Relaxed point defects in Sc2ZnGeS6 (P21/c)

Each is one defect in a periodic cell, named by the atoms that it adds and removes. Nearby atoms may have rearranged, and its site needn't be the most stable one. Unless it was free, the lattice is the bulk crystal's, which may come from another functional.

S in place of one Sc atom (Ge8S49Sc15Zn8, charge +1), loosely relaxed in r2SCAN:
80
Lattice="-7.4158 0 -10.0119 7.4873 0 -10.0127 7.4516 -12.3297 -0.0004" pbc="T T T"
S 1.034 -1.238 -19.28
S 4.677 -8.335 -18.973
Zn 6.625 -8.713 -17.634
Zn 0.97 -2.512 -17.397
S 6.68 -11.002 -17.269
Sc 2.769 -4.717 -16.109
S -0.943 -2.151 -16.036
S 2.903 -2.112 -16.042
S 2.857 -7.38 -15.86
S 6.541 -7.389 -15.793
S 1.016 -4.925 -14.249
S 4.682 -4.941 -14.194
S 4.627 -10.192 -14.002
S 8.469 -10.183 -13.973
Sc 0.9 -7.51 -13.957
Sc 8.33 -7.529 -13.965
Sc 4.771 -7.584 -13.942
S -2.741 -1.502 -12.794
S 4.687 -1.505 -12.793
S 0.944 -1.335 -12.762
Ge 2.805 -9.861 -12.747
Ge 10.277 -9.841 -12.716
Zn 6.533 -9.786 -12.627
Zn 0.951 -3.633 -12.38
Ge -2.758 -3.68 -12.312
Ge 4.698 -3.687 -12.323
S 2.825 -7.68 -12.248
S 10.275 -7.665 -12.24
S -0.879 -7.512 -12.233
S 6.56 -7.504 -12.245
Sc -4.701 -1.388 -11.124
Sc 2.749 -1.443 -11.095
Sc 6.631 -1.384 -11.081
S -0.966 -3.997 -11.019
S 2.895 -4.038 -11.047
S 6.491 -4.008 -11.039
Sc -0.832 -1.38 -11.047
S 2.85 -11.096 -10.889
S 10.325 -11.111 -10.846
S 6.476 -11.082 -10.733
S 0.993 -1.212 -9.232
S 4.668 -1.232 -9.178
Sc 0.907 -11.002 -9.062
Sc 8.39 -10.981 -9.069
S -2.769 -1.139 -9.133
S 4.683 -8.552 -9.022
S 1.065 -8.35 -8.997
S 8.506 -8.344 -9.015
Sc 12.246 -10.939 -8.886
S 4.836 -10.887 -8.83
S 0.941 -4.798 -7.779
S 8.39 -4.802 -7.777
S 4.686 -4.673 -7.781
S -2.768 -4.616 -7.791
Ge 2.818 -8.678 -7.701
Ge 10.289 -8.657 -7.693
Zn 6.663 -8.6 -7.635
S 6.35 -10.976 -7.365
Zn 0.938 -2.516 -7.364
S 2.992 -10.888 -7.307
Ge 4.686 -2.488 -7.311
Ge -2.764 -2.445 -7.28
S 10.213 -10.844 -7.233
Sc -0.835 -4.787 -6.055
Sc 2.732 -4.732 -6.095
Sc 6.623 -4.775 -6.046
S -0.965 -2.142 -5.997
S 2.886 -2.136 -6.036
S 2.857 -7.415 -5.868
S 6.498 -7.382 -5.769
S 0.984 -4.954 -4.242
S 4.648 -4.947 -4.168
S 4.595 -10.194 -3.965
S 8.418 -10.15 -4.028
Sc 4.749 -7.585 -3.897
S 0.919 -1.354 -2.79
Zn 6.542 -9.796 -2.625
Zn 0.928 -3.643 -2.381
S 2.859 -4.006 -1.023
S 6.466 -11.11 -0.77

S in place of one Sc atom (Ge8S49Sc15Zn8, charge -1), loosely relaxed in r2SCAN:
80
Lattice="-7.4158 0 -10.0119 7.4873 0 -10.0127 7.4516 -12.3297 -0.0004" pbc="T T T"
S 1.006 -1.714 -19.495
S 4.663 -8.285 -19.017
Zn 6.713 -8.535 -17.798
Zn 0.963 -2.633 -17.47
S 6.716 -10.795 -17.095
Sc 2.758 -4.775 -16.1
S -0.902 -2.182 -16.075
S 2.861 -2.159 -16.098
S 2.885 -7.418 -15.851
S 6.548 -7.365 -15.815
S 1.01 -4.954 -14.238
S 4.659 -4.957 -14.205
S 4.673 -10.198 -14.006
S 8.501 -10.16 -13.979
Sc 4.808 -7.597 -13.955
Sc 8.366 -7.503 -14.004
Sc 0.923 -7.566 -13.944
S -2.714 -1.518 -12.817
S 4.647 -1.523 -12.828
S 0.956 -1.345 -12.767
Ge 2.869 -9.896 -12.692
Ge 10.299 -9.84 -12.704
Zn 6.582 -9.795 -12.646
Zn 0.957 -3.64 -12.381
S 2.879 -7.695 -12.256
S 6.598 -7.508 -12.266
Ge -2.731 -3.69 -12.331
Ge 4.672 -3.694 -12.337
S 10.293 -7.658 -12.247
S -0.868 -7.538 -12.242
Sc -4.738 -1.41 -11.159
S 6.459 -4.02 -11.087
Sc -0.831 -1.368 -11.055
Sc 2.761 -1.42 -11.089
Sc 6.645 -1.348 -11.129
S -0.948 -4.001 -11.02
S 2.88 -4.031 -11.037
S 2.837 -11.121 -10.848
S 6.536 -11.086 -10.767
S 10.3 -11.09 -10.824
S -2.831 -1.203 -9.185
S 0.991 -1.221 -9.234
S 4.698 -1.203 -9.176
S 1.037 -7.99 -9.071
Sc 4.712 -10.885 -9.029
Sc 12.323 -10.888 -9.039
S 8.474 -8.365 -8.967
S 4.622 -8.29 -8.985
Sc 8.33 -10.981 -8.922
S 0.984 -11.358 -8.049
Ge 2.714 -8.468 -7.809
S -2.776 -4.657 -7.794
S 0.936 -4.746 -7.758
S 4.672 -4.657 -7.785
Ge 10.297 -8.666 -7.713
S 8.385 -4.953 -7.745
Zn 6.532 -8.708 -7.622
S 6.468 -10.998 -7.267
S 10.359 -10.845 -7.265
Ge -2.798 -2.478 -7.327
Zn 0.932 -2.474 -7.335
Ge 4.697 -2.478 -7.322
S 2.648 -10.66 -7.067
Sc 2.727 -4.709 -6.077
Sc -0.845 -4.778 -6.049
Sc 6.616 -4.832 -6.045
S -1.02 -2.136 -6.019
S 2.909 -2.1 -6.03
S 6.524 -7.425 -5.753
S 2.864 -7.326 -5.847
S 4.667 -4.954 -4.186
S 0.965 -4.924 -4.242
S 4.606 -10.194 -3.97
S 8.482 -10.174 -3.984
Sc 4.763 -7.591 -3.918
S 0.919 -1.346 -2.884
Zn 6.565 -9.849 -2.583
Zn 0.908 -3.606 -2.388
S 2.88 -4.043 -1.093
S 6.512 -11.157 -0.759

S in place of one Sc atom (Ge8S49Sc15Zn8, charge -3), relaxed in r2SCAN:
80
Lattice="-7.4158 0 -10.0119 7.4873 0 -10.0127 7.4516 -12.3297 -0.0004" pbc="T T T"
S 1.027 -1.571 -19.429
S 4.743 -8.329 -19.024
Zn 6.812 -8.46 -17.781
S 7.198 -11.909 -17.672
Zn 0.959 -2.661 -17.484
S 6.403 -10.37 -16.583
Sc 2.77 -4.823 -16.136
S -0.936 -2.353 -16.062
S 2.873 -2.202 -16.12
S 2.903 -7.448 -15.87
S 6.54 -7.258 -15.774
S 1.012 -4.962 -14.284
S 4.659 -4.927 -14.21
S 4.634 -10.173 -13.952
S 8.514 -10.137 -13.989
Sc 8.376 -7.494 -14.003
Sc 0.926 -7.58 -13.948
Sc 4.799 -7.579 -13.942
S -2.736 -1.482 -12.839
S 4.672 -1.485 -12.848
S 0.951 -1.322 -12.828
Ge 10.3 -9.85 -12.684
Ge 2.854 -9.864 -12.623
Zn 6.591 -9.799 -12.647
Zn 0.963 -3.609 -12.451
Ge -2.743 -3.656 -12.364
Ge 4.683 -3.65 -12.354
S -0.871 -7.506 -12.258
S 6.602 -7.503 -12.261
S 10.294 -7.653 -12.237
S 2.863 -7.637 -12.247
S -0.943 -3.975 -11.083
S 2.874 -4.001 -11.089
S 6.474 -3.976 -11.105
Sc 2.753 -1.366 -11.134
Sc -4.734 -1.319 -11.123
Sc -0.827 -1.32 -11.095
Sc 6.658 -1.26 -11.114
S 2.798 -11.066 -10.783
S 6.528 -11.095 -10.782
S 10.361 -11.095 -10.828
S 0.988 -1.245 -9.283
S 4.647 -1.284 -9.228
S -2.787 -1.216 -9.206
Sc 8.372 -10.977 -8.987
S 8.545 -8.365 -8.981
S 4.67 -8.274 -8.983
S 1.132 -8.01 -9.028
Sc 4.689 -10.865 -8.889
Sc 12.603 -11.037 -8.733
Ge 2.782 -8.669 -7.77
S 8.401 -4.977 -7.796
S 0.923 -4.766 -7.77
S 4.658 -4.75 -7.831
S -2.75 -4.676 -7.809
Zn 6.586 -8.732 -7.664
Ge 10.387 -8.728 -7.746
Ge 4.702 -2.565 -7.381
Ge -2.79 -2.492 -7.361
Zn 0.934 -2.494 -7.382
S 6.607 -11.008 -7.271
S 10.334 -10.898 -7.286
S 2.917 -10.748 -7.167
Sc 6.609 -4.93 -6.093
Sc 2.73 -4.778 -6.101
S 2.917 -2.159 -6.086
S -1.014 -2.114 -6.054
Sc -0.834 -4.745 -6.028
S 6.528 -7.483 -5.758
S 2.864 -7.368 -5.834
S 4.66 -4.959 -4.197
S 0.994 -4.891 -4.235
S 4.596 -10.176 -3.979
S 8.485 -10.151 -3.955
Sc 4.742 -7.607 -3.928
S 0.939 -1.301 -2.874
Zn 6.524 -9.826 -2.583
Zn 0.929 -3.553 -2.391
S 2.884 -3.99 -1.091
S 6.516 -11.136 -0.798

S in place of one Sc atom (Ge8S49Sc15Zn8, charge -2, atomic moments summing to 0.7 μB), relaxed in r2SCAN:
80
Lattice="-7.4158 0 -10.0119 7.4873 0 -10.0127 7.4516 -12.3297 -0.0004" pbc="T T T"
S 1.03 -1.531 -19.422
S 4.712 -8.329 -19.035
S 7.229 -11.891 -17.648
Zn 0.984 -2.693 -17.521
S 6.387 -10.411 -16.626
Sc 2.777 -4.811 -16.126
S -0.925 -2.284 -16.113
S 2.871 -2.198 -16.13
S 2.911 -7.441 -15.864
S 6.548 -7.294 -15.781
S 1.017 -4.955 -14.275
S 4.671 -4.934 -14.204
S 4.666 -10.168 -13.955
S 8.531 -10.149 -13.966
Sc 0.926 -7.572 -13.952
Sc 8.398 -7.508 -13.995
Sc 4.806 -7.579 -13.924
S -2.73 -1.487 -12.842
S 4.674 -1.487 -12.845
S 0.952 -1.323 -12.821
Ge 2.857 -9.872 -12.651
Ge 10.325 -9.853 -12.672
Zn 6.614 -9.788 -12.623
Ge -2.742 -3.659 -12.358
Zn 0.963 -3.612 -12.434
S -0.861 -7.512 -12.254
S 6.616 -7.492 -12.26
Ge 4.688 -3.653 -12.348
S 2.869 -7.655 -12.248
S 10.31 -7.657 -12.234
S -0.945 -3.978 -11.075
S 2.882 -4.002 -11.08
S 6.478 -3.974 -11.093
Sc 2.749 -1.377 -11.135
Sc -4.723 -1.332 -11.14
Sc -0.828 -1.327 -11.089
Sc 6.661 -1.277 -11.124
S 2.82 -11.08 -10.819
S 6.529 -11.093 -10.771
S 10.375 -11.097 -10.808
S 0.99 -1.243 -9.278
S 4.652 -1.264 -9.217
S -2.791 -1.219 -9.208
Sc 8.355 -10.983 -8.976
S 8.526 -8.362 -8.988
S 4.642 -8.283 -8.974
S 1.104 -8.056 -9.039
Sc 4.682 -10.874 -8.9
Sc 12.534 -10.998 -8.789
Ge 2.762 -8.682 -7.762
Zn -0.752 -8.329 -7.819
S 8.402 -4.99 -7.786
S 0.924 -4.777 -7.768
S -2.749 -4.678 -7.806
S 4.668 -4.741 -7.823
Zn 6.57 -8.726 -7.661
Ge 10.344 -8.71 -7.734
Ge 4.681 -2.561 -7.383
Ge -2.786 -2.492 -7.362
Zn 0.936 -2.5 -7.384
S 6.585 -11.001 -7.266
S 10.335 -10.882 -7.278
S 2.866 -10.778 -7.194
Sc 6.618 -4.904 -6.08
Sc 2.73 -4.785 -6.098
S 2.911 -2.163 -6.078
S -1.008 -2.124 -6.055
Sc -0.832 -4.742 -6.031
S 6.532 -7.461 -5.765
S 2.86 -7.385 -5.838
S 4.668 -4.954 -4.198
S 0.991 -4.909 -4.238
S 4.619 -10.188 -3.961
S 8.483 -10.156 -3.963
Sc 4.755 -7.608 -3.929
S 0.935 -1.308 -2.873
Zn 6.544 -9.831 -2.562
Zn 0.923 -3.566 -2.398
S 2.878 -3.995 -1.093
S 6.549 -11.124 -0.747

S in place of one Ge atom (Ge7S49Sc16Zn8, charge +1, atomic moments summing to 0.7 μB), relaxed in r2SCAN:
80
Lattice="-7.4158 0 -10.0119 7.4873 0 -10.0127 7.4516 -12.3297 -0.0004" pbc="T T T"
S 0.991 -1.223 -19.278
S 4.666 -8.263 -18.99
Zn 6.593 -8.688 -17.647
Zn 1.03 -2.574 -17.481
S 6.588 -10.979 -17.264
Sc 2.784 -4.759 -16.097
S 2.898 -2.143 -16.07
S -1.07 -2.227 -16.016
S 2.873 -7.39 -15.848
S 6.545 -7.39 -15.781
S 4.684 -4.951 -14.187
S 1.041 -4.943 -14.22
S 4.646 -10.205 -13.986
S 8.489 -10.155 -14.017
Sc 8.339 -7.541 -13.951
Sc 0.928 -7.556 -13.944
Sc 4.787 -7.603 -13.93
S 4.699 -1.504 -12.888
S -2.756 -1.51 -12.792
S 0.921 -1.352 -12.838
Ge 2.847 -9.858 -12.712
Ge 10.279 -9.827 -12.73
Zn 6.582 -9.805 -12.642
Zn 0.947 -3.623 -12.362
Ge -2.755 -3.678 -12.281
Ge 4.701 -3.665 -12.336
S 2.851 -7.678 -12.226
S 10.281 -7.651 -12.235
S -0.855 -7.512 -12.232
S 6.57 -7.516 -12.236
Sc 2.766 -1.377 -11.179
S 2.903 -3.997 -11.055
Sc -4.713 -1.407 -11.106
Sc -0.812 -1.347 -11.072
Sc 6.613 -1.312 -11.132
S -0.959 -3.996 -11.006
S 6.48 -3.968 -11.033
S 10.289 -11.075 -10.871
S 2.861 -11.105 -10.84
S 6.531 -11.099 -10.777
S 4.661 -1.101 -9.393
S 1.03 -1.214 -9.272
S -2.788 -1.215 -9.184
Sc 0.886 -10.953 -8.959
Sc 8.345 -10.946 -8.963
Sc 12.226 -10.883 -8.966
S 1.031 -8.317 -8.986
S 4.628 -8.27 -8.96
S 8.479 -8.313 -8.99
Sc 4.779 -10.896 -8.927
S 0.974 -4.852 -7.757
S -2.778 -4.661 -7.8
Ge 2.818 -8.656 -7.711
Ge 10.281 -8.639 -7.716
S 8.354 -4.843 -7.745
S 4.688 -4.587 -7.717
Zn 6.574 -8.702 -7.638
Zn 0.861 -2.585 -7.503
S 10.287 -10.818 -7.25
Ge -2.773 -2.48 -7.33
S 6.567 -10.984 -7.241
S 2.829 -10.829 -7.234
S 4.695 -2.596 -7.183
Sc -0.861 -4.818 -6.053
S -0.96 -2.172 -6.053
Sc 2.684 -4.848 -5.999
S 3.031 -2.207 -6.037
Sc 6.663 -4.905 -5.949
S 2.843 -7.414 -5.819
S 6.512 -7.423 -5.751
S 0.943 -4.923 -4.218
S 4.648 -4.948 -4.148
S 4.602 -10.184 -3.979
S 8.473 -10.17 -3.997
Sc 4.757 -7.598 -3.878
S 0.954 -1.345 -2.819
Zn 6.552 -9.792 -2.656
Zn 0.917 -3.616 -2.35
S 2.85 -4.026 -1.016
S 6.523 -11.063 -0.786

Zn in place of one S atom (Ge8S47Sc16Zn9, charge +2), relaxed in r2SCAN:
80
Lattice="-7.4158 0 -10.0119 7.4873 0 -10.0127 7.4516 -12.3297 -0.0004" pbc="T T T"
S 1.001 -1.374 -19.319
S 4.612 -8.354 -18.946
Zn 0.955 -2.617 -17.403
S 6.625 -11.061 -17.292
Zn 6.061 -8.917 -17.269
Sc 2.748 -4.791 -16.145
S -0.954 -2.211 -16.077
S 2.899 -2.172 -16.103
S 2.901 -7.431 -15.839
S 6.664 -7.392 -15.808
S 1.009 -4.945 -14.282
S 4.661 -4.978 -14.211
S 4.683 -10.202 -13.976
S 8.54 -10.156 -13.995
Sc 4.832 -7.602 -13.897
Sc 0.94 -7.523 -13.942
Sc 8.45 -7.541 -13.908
S 4.674 -1.538 -12.86
S -2.756 -1.498 -12.84
S 0.943 -1.338 -12.828
Ge 2.853 -9.86 -12.736
Ge 10.334 -9.858 -12.707
Zn 6.633 -9.797 -12.627
Zn 0.934 -3.623 -12.441
Ge -2.747 -3.671 -12.324
Ge 4.686 -3.709 -12.341
S 2.887 -7.69 -12.204
S 10.342 -7.688 -12.171
S -0.799 -7.534 -12.165
S 6.627 -7.508 -12.238
Sc -4.695 -1.44 -11.177
Sc 2.735 -1.44 -11.156
Sc 6.6 -1.407 -11.163
S 2.87 -4.051 -11.09
S 6.48 -4.021 -11.063
Sc -0.832 -1.352 -11.104
S -0.957 -3.988 -11.047
S 10.302 -11.135 -10.856
S 2.829 -11.097 -10.84
S 6.508 -11.104 -10.779
S 0.988 -1.249 -9.291
S 4.653 -1.275 -9.229
S -2.811 -1.222 -9.212
Sc 0.89 -11.273 -9.024
Sc 8.315 -10.997 -8.97
Sc 12.188 -10.984 -8.982
S 8.445 -8.365 -8.977
S 4.742 -8.295 -8.986
Sc 4.766 -10.894 -8.921
Zn 1.311 -6.84 -8.385
Ge 2.88 -8.503 -7.785
S 8.375 -4.892 -7.812
S 0.908 -4.763 -7.83
S -2.768 -4.7 -7.816
S 4.637 -4.715 -7.795
Ge 10.199 -8.703 -7.686
Zn 6.591 -8.759 -7.567
Ge -2.797 -2.51 -7.375
Ge 4.682 -2.526 -7.36
S 2.713 -10.67 -7.324
Zn 0.946 -2.279 -7.307
S 6.543 -11.049 -7.229
S 10.261 -10.886 -7.237
Sc 6.614 -4.863 -6.078
Sc -0.921 -4.792 -6.014
Sc 2.787 -4.747 -5.998
S -1.004 -2.195 -6.046
S 2.892 -2.154 -6.043
S 2.952 -7.368 -5.779
S 6.54 -7.439 -5.724
S 0.947 -4.943 -4.266
S 4.67 -4.953 -4.159
S 4.651 -10.195 -3.959
S 8.485 -10.169 -4.007
Sc 4.812 -7.59 -3.842
S 0.914 -1.363 -2.838
Zn 6.593 -9.812 -2.632
Zn 0.916 -3.642 -2.399
S 2.854 -4.03 -1.061
S 6.516 -11.125 -0.77

Zn in place of one S atom (Ge8S47Sc16Zn9, charge +4), loosely relaxed in r2SCAN:
80
Lattice="-7.4158 0 -10.0119 7.4873 0 -10.0127 7.4516 -12.3297 -0.0004" pbc="T T T"
S 0.985 -1.27 -19.265
S 4.628 -8.237 -19.137
Zn 6.465 -8.682 -17.687
Zn 1.045 -2.526 -17.376
S 6.31 -11.024 -17.25
Sc 2.797 -4.71 -16.089
S -0.874 -2.107 -16.058
Zn 4.325 -11.642 -15.967
S 2.947 -2.104 -16.038
S 2.857 -7.385 -15.911
S 6.53 -7.345 -15.865
S 8.484 -10.299 -14.156
S 1.033 -4.981 -14.246
S 4.717 -5.017 -14.173
S 4.568 -10.373 -14.024
Sc 0.858 -7.573 -14.034
Sc 4.767 -7.633 -14.028
Sc 8.308 -7.644 -14.021
S 4.756 -1.635 -12.89
Ge 2.678 -9.968 -12.775
Zn 6.658 -10.001 -12.753
Ge 10.253 -9.956 -12.848
S -2.852 -1.65 -12.844
S 0.927 -1.426 -12.668
Zn 0.94 -3.738 -12.354
S 2.826 -7.802 -12.336
S 10.241 -7.801 -12.305
S 6.513 -7.735 -12.318
S -0.897 -7.596 -12.297
Ge -2.821 -3.841 -12.272
Ge 4.733 -3.818 -12.286
Sc 2.923 -1.526 -11.295
Sc -1.034 -1.511 -11.219
Sc -4.751 -1.523 -11.071
Sc 6.636 -1.447 -11.089
S -0.996 -4.077 -11.002
S 2.903 -4.066 -11.016
S 6.494 -4.09 -10.971
S 6.508 -11.272 -10.867
S 2.78 -11.196 -10.896
S 10.178 -11.212 -10.931
S 4.587 -1.203 -9.262
Sc 12.114 -10.849 -9.182
Sc 8.241 -10.536 -9.211
S -2.728 -1.246 -9.194
S 4.517 -8.317 -9.08
S 8.41 -8.065 -9.09
Sc 0.826 -11.054 -8.996
Sc 4.724 -10.924 -9.017
S 0.906 -8.441 -9.028
Ge 2.742 -8.735 -7.802
Ge 10.241 -8.443 -7.848
S 8.423 -4.8 -7.76
Zn 6.444 -8.589 -7.714
S -2.688 -4.623 -7.744
S 4.636 -4.566 -7.725
S 1.072 -4.301 -7.662
S 6.615 -10.903 -7.427
S 10.117 -10.692 -7.445
S 2.776 -10.91 -7.312
Ge -2.735 -2.449 -7.286
Ge 4.765 -2.399 -7.345
Zn 1.063 -2.243 -6.701
Sc 2.771 -5.004 -6.025
Sc 6.652 -4.778 -6.044
Sc -0.806 -4.721 -6.004
S 3.158 -1.492 -6.032
S 2.773 -7.511 -5.901
S -1.049 -2.001 -5.863
S 6.456 -7.369 -5.824
S 1.009 -5.036 -4.208
S 4.641 -5.001 -4.176
S 4.588 -10.302 -4.055
S 8.374 -10.262 -4.111
Sc 4.732 -7.683 -3.956
S 0.924 -1.478 -2.79
Zn 6.504 -9.873 -2.709
Zn 0.914 -3.768 -2.315
S 2.828 -4.142 -0.957
S 6.469 -11.161 -0.83

Zn in place of one S atom (Ge8S47Sc16Zn9, charge -2), relaxed in r2SCAN:
80
Lattice="-7.4158 0 -10.0119 7.4873 0 -10.0127 7.4516 -12.3297 -0.0004" pbc="T T T"
S 4.761 -8.319 -19.26
S 0.932 -1.277 -19.161
Zn 6.498 -8.675 -17.735
S 6.483 -10.982 -17.322
Zn 1.008 -2.568 -17.217
S 2.978 -2.098 -15.978
Sc 2.804 -4.789 -15.887
S 6.476 -7.388 -15.817
S -0.72 -2.369 -15.667
S 2.908 -7.231 -15.517
S 8.433 -10.135 -14.098
S 4.816 -4.902 -14.112
S 4.629 -10.2 -13.954
Sc 8.299 -7.499 -14.027
S 1.043 -4.943 -14.04
Sc 4.724 -7.554 -13.861
Sc 1.008 -7.488 -13.871
S 4.797 -1.497 -12.973
Ge 10.229 -9.777 -12.831
Ge 2.841 -9.889 -12.656
S -2.846 -1.572 -12.749
S 0.827 -1.321 -12.705
Zn 6.58 -9.81 -12.643
S 10.26 -7.619 -12.324
Zn 0.917 -3.587 -12.27
Ge 4.761 -3.641 -12.299
S -0.895 -7.488 -12.22
S 6.605 -7.535 -12.228
Ge -2.815 -3.758 -12.243
S 2.867 -7.751 -12.055
Sc 2.886 -1.288 -11.374
Sc -0.99 -1.409 -11.087
Sc 6.585 -1.277 -11.058
S 10.196 -11.038 -10.998
S 2.94 -3.877 -11.019
S 6.501 -3.936 -10.962
Sc -4.791 -1.465 -10.984
S -1.007 -4.003 -10.926
S 2.843 -11.177 -10.795
S 6.456 -11.213 -10.817
S 4.485 -0.994 -9.542
S 8.301 -8.364 -9.207
Sc 8.284 -10.791 -9.105
Sc 12.187 -10.817 -9.141
S -2.806 -1.253 -9.142
S 1.022 -8.366 -8.97
Sc 0.851 -10.989 -8.911
Sc 4.75 -10.92 -8.893
S 4.604 -8.337 -8.942
Zn 2.435 -0.89 -8.305
S 0.962 -4.856 -7.87
Ge 10.265 -8.515 -7.798
Zn 0.819 -2.572 -7.776
Ge 2.799 -8.662 -7.673
Zn 6.581 -8.683 -7.652
S -2.798 -4.692 -7.71
S 4.823 -4.934 -7.568
S 8.487 -4.852 -7.633
S 10.21 -10.942 -7.496
Ge 5.105 -2.588 -7.393
S 6.581 -11.006 -7.29
Ge -2.77 -2.522 -7.262
S 2.807 -10.851 -7.198
S 2.951 -2.156 -6.28
Sc 2.8 -4.671 -6.162
S -0.876 -2.173 -6.157
Sc -0.778 -4.817 -6.1
Sc 6.69 -4.865 -5.894
S 2.81 -7.386 -5.836
S 6.615 -7.5 -5.702
S 1.004 -4.919 -4.269
S 4.62 -4.953 -4.117
S 4.599 -10.17 -4.007
S 8.497 -10.16 -3.969
Sc 4.791 -7.58 -3.946
Zn 6.562 -9.743 -2.666
S 0.935 -1.357 -2.736
Zn 0.893 -3.649 -2.384
S 2.793 -4.08 -0.966
S 6.604 -11.064 -0.834

Zn in place of one S atom (Ge8S47Sc16Zn9, charge -4), loosely relaxed in r2SCAN:
80
Lattice="-7.4158 0 -10.0119 7.4873 0 -10.0127 7.4516 -12.3297 -0.0004" pbc="T T T"
S 4.69 -8.314 -19.177
S 0.927 -1.25 -19.168
Zn 6.472 -8.675 -17.699
S 6.473 -10.974 -17.311
Zn 1.009 -2.585 -17.255
S 2.985 -2.071 -15.999
S 6.463 -7.358 -15.802
Sc 2.759 -4.738 -15.816
S -0.727 -2.382 -15.728
S 2.892 -7.171 -15.458
S 8.412 -10.086 -14.086
S 4.843 -4.83 -14.129
Sc 8.303 -7.435 -14.034
S 4.611 -10.121 -13.936
S 0.97 -4.876 -13.949
Sc 4.717 -7.472 -13.834
Sc 0.987 -7.421 -13.819
S 4.802 -1.441 -12.981
Ge 10.227 -9.741 -12.836
S 0.861 -1.272 -12.732
Ge 2.831 -9.842 -12.612
Zn 6.566 -9.743 -12.635
S -2.8 -1.9 -12.638
S 10.268 -7.584 -12.351
Ge 4.775 -3.584 -12.312
S 6.614 -7.47 -12.216
S -0.957 -7.445 -12.228
Zn 0.937 -3.524 -12.133
S 2.864 -7.697 -12.015
Ge -2.737 -4.193 -11.9
Sc 2.889 -1.244 -11.361
Sc -0.992 -1.35 -11.102
Sc 6.612 -1.26 -11.066
S 10.199 -11.001 -11
S 6.494 -3.904 -10.98
S 2.992 -3.841 -11.01
Sc -4.745 -1.598 -11.05
S 2.83 -11.186 -10.811
S 6.443 -11.136 -10.818
S -0.598 -3.643 -10.374
S 4.493 -0.959 -9.545
S 8.326 -8.402 -9.19
S -2.881 -1.22 -9.158
Sc 8.293 -10.839 -9.104
Sc 12.162 -10.825 -9.122
S 0.981 -8.385 -8.981
Sc 0.831 -11.015 -8.931
Sc 4.727 -10.94 -8.914
S 4.591 -8.36 -8.939
Zn 0.543 -2.733 -8.455
Zn 2.376 -1.092 -8.263
S 1.063 -4.944 -7.834
Ge 2.763 -8.688 -7.696
Zn 6.583 -8.719 -7.662
Ge 10.218 -8.593 -7.694
S 4.897 -5.002 -7.696
S -2.834 -4.711 -7.67
S 8.491 -4.879 -7.571
S 10.188 -11.051 -7.497
Ge 5.196 -2.648 -7.526
S 6.565 -11.038 -7.303
Ge -2.788 -2.528 -7.31
S 2.78 -10.871 -7.216
S -0.787 -2.189 -6.435
S 3.179 -2.185 -6.35
Sc -0.694 -4.785 -6.157
Sc 2.936 -4.686 -6.2
S 2.782 -7.419 -5.879
Sc 6.607 -4.889 -5.865
S 6.673 -7.544 -5.716
S 4.556 -5.048 -4.287
S 1.03 -4.884 -4.295
S 4.583 -10.165 -4.017
Sc 4.772 -7.521 -4.05
S 8.49 -10.092 -3.935
S 0.926 -1.35 -2.772
Zn 6.517 -9.695 -2.66
Zn 0.902 -3.647 -2.378
S 6.576 -11.034 -0.838
S 2.547 -4.054 -0.775

Zn in place of one S atom (Ge8S47Sc16Zn9, charge +1, atomic moments summing to 0.6 μB), loosely relaxed in r2SCAN:
80
Lattice="-7.4158 0 -10.0119 7.4873 0 -10.0127 7.4516 -12.3297 -0.0004" pbc="T T T"
S 1.012 -1.329 -19.271
S 4.578 -8.316 -19.032
Zn 6.384 -8.702 -17.656
Zn 0.966 -2.579 -17.36
S 6.62 -10.928 -17.301
Sc 2.767 -4.776 -16.119
S 2.924 -2.16 -16.07
S -0.958 -2.188 -16.046
S 2.898 -7.418 -15.853
S 6.604 -7.402 -15.8
S 1.023 -4.951 -14.258
S 4.678 -4.981 -14.187
S 4.669 -10.224 -13.988
S 8.529 -10.175 -14.004
Sc 0.934 -7.539 -13.96
Sc 4.821 -7.626 -13.927
Sc 8.428 -7.548 -13.945
S -2.755 -1.509 -12.81
S 4.692 -1.54 -12.825
S 0.956 -1.361 -12.801
Ge 2.851 -9.874 -12.742
Ge 10.319 -9.868 -12.714
Zn 6.62 -9.823 -12.639
Zn 0.954 -3.644 -12.402
S 6.616 -7.532 -12.26
Ge -2.742 -3.681 -12.3
Ge 4.699 -3.715 -12.32
S 2.875 -7.701 -12.226
S 10.323 -7.694 -12.199
S -0.808 -7.551 -12.195
S 2.892 -4.053 -11.055
Sc -4.687 -1.439 -11.128
Sc -0.823 -1.358 -11.076
Sc 2.748 -1.443 -11.123
Sc 6.611 -1.405 -11.112
S -0.949 -3.998 -11.023
S 6.492 -4.026 -11.036
S 10.301 -11.137 -10.854
S 2.825 -11.094 -10.843
S 6.516 -11.117 -10.779
S 0.994 -1.255 -9.267
S 4.666 -1.251 -9.195
S -2.796 -1.209 -9.186
Sc 0.887 -11.199 -8.996
Sc 8.314 -10.985 -8.959
Sc 12.195 -10.931 -8.966
S 8.448 -8.355 -8.99
S 4.756 -8.265 -9.035
Sc 4.753 -10.836 -8.922
Zn 0.768 -7.137 -8.381
Ge 2.83 -8.404 -7.869
S 0.951 -4.9 -7.796
S 8.389 -4.854 -7.784
S -2.757 -4.692 -7.794
S 4.675 -4.71 -7.782
Ge 10.224 -8.681 -7.708
Zn 6.574 -8.72 -7.606
S 2.739 -10.613 -7.351
Ge -2.776 -2.503 -7.351
Zn 0.94 -2.455 -7.368
Ge 4.681 -2.528 -7.337
S 6.54 -11.009 -7.234
S 10.272 -10.861 -7.241
Sc 6.624 -4.841 -6.054
S 2.868 -2.197 -6.056
Sc -0.879 -4.814 -6.002
Sc 2.795 -4.811 -6.008
S -0.97 -2.204 -6.049
S 2.946 -7.389 -5.767
S 6.536 -7.421 -5.742
S 0.968 -4.941 -4.241
S 4.68 -4.956 -4.139
S 4.636 -10.21 -3.968
S 8.48 -10.182 -4.017
Sc 4.794 -7.604 -3.87
S 0.924 -1.37 -2.79
Zn 6.583 -9.831 -2.646
Zn 0.925 -3.652 -2.373
S 2.863 -4.035 -1.03
S 6.512 -11.128 -0.774
